Trigonal V2Zn2C from first principles

This crystal was derived from V2Pd2C (R-3m; itself a constructed crystal) by replacing Pd by Zn.

Method
The geometry is from r2SCAN (our DFT code, 500 eV cutoff) under symmetry constraints. Values from the hybrid HSE06 (our DFT code) follow a separate relaxation.

Computing times, on virtual CPUs of a shared AMD EPYC server
Method | k-points | One run
r2SCAN (our DFT code) | 14×14×14 | 86 s on 1 CPU
rMS-RPBEl (VASP) | 14×14×14 | not given
r2SCAN+D3(BJ)-ATM (our DFT code) | 14×14×14 | 32 s on 1 CPU
HSE06 (our DFT code) | 11×11×11 | 31 s on 8 CPUs
One run is the wall time to compute the 5-atom cell from scratch, at fixed geometry with those k-points, plus any analysis of its bands, orbitals and charges, which differs between methods.

The formation energy's elemental references include diamond-cubic C. The plasma energy is the unscreened one, from the bands' slopes on the Fermi surface, which was sampled on a fine grid of its own, and not on the k-mesh. It is not the plasmon's energy, which is shifted by transitions between bands. Among metals that have been measured, Drude fits to optical data mostly come within 10% of such values for simple and noble metals. They are up to about 40% lower for transition metals and their compounds, and lower still for strongly correlated ones. The mean over directions is a root mean square. The resistivity is only the part that phonons cause in a perfect, ordered crystal, by the Boltzmann equation with harmonic phonons and no thermal expansion. In tests, half of 74 compounds measured 1.1 to 2 times r2SCAN's value, or 1.2 to 2.1 times PBEsol's, in part from their defects. A quarter measured more, carbides often several times as much, and a few about a third less than was computed. The mean over directions is the inverse of the mean conductivity, and is near a polycrystal's value. HSE06 tends to make a metal's bands too wide and its moments too large, so a GGA is often nearer to measurement.

Structure
The crystal is trigonal (R-3m). Its primitive cell in JSON:
{"lattice_angstrom": [[2.8443, 0.0, 0.0], [-1.4222, -2.4633, 0.0], [0.0, 1.6422, -8.833]], "species": ["C", "V", "V", "Zn", "Zn"], "fractional": [[0.0, 0.0, 0.0], [0.624, 0.248, 0.872], [0.376, 0.752, 0.128], [0.8754, 0.7507, 0.6261], [0.1246, 0.2493, 0.3739]]}

Properties
Formation energy (eV/atom): r2SCAN gives −0.309, HSE06 gives −0.326
Volume per atom (Å³): r2SCAN gives 12.38, HSE06 gives 12.47
Resistivity from phonons at 300 K (mean over directions), in μΩ cm: r2SCAN gives 57.2
Drude plasma energy (mean over directions), in eV: r2SCAN gives 2.83

It has no band gap in r2SCAN, and the states at the Fermi level are mainly V d. It has none in HSE06 either.

Stability
At 0 K, r2SCAN finds no imaginary vibration in a supercell of 625 atoms.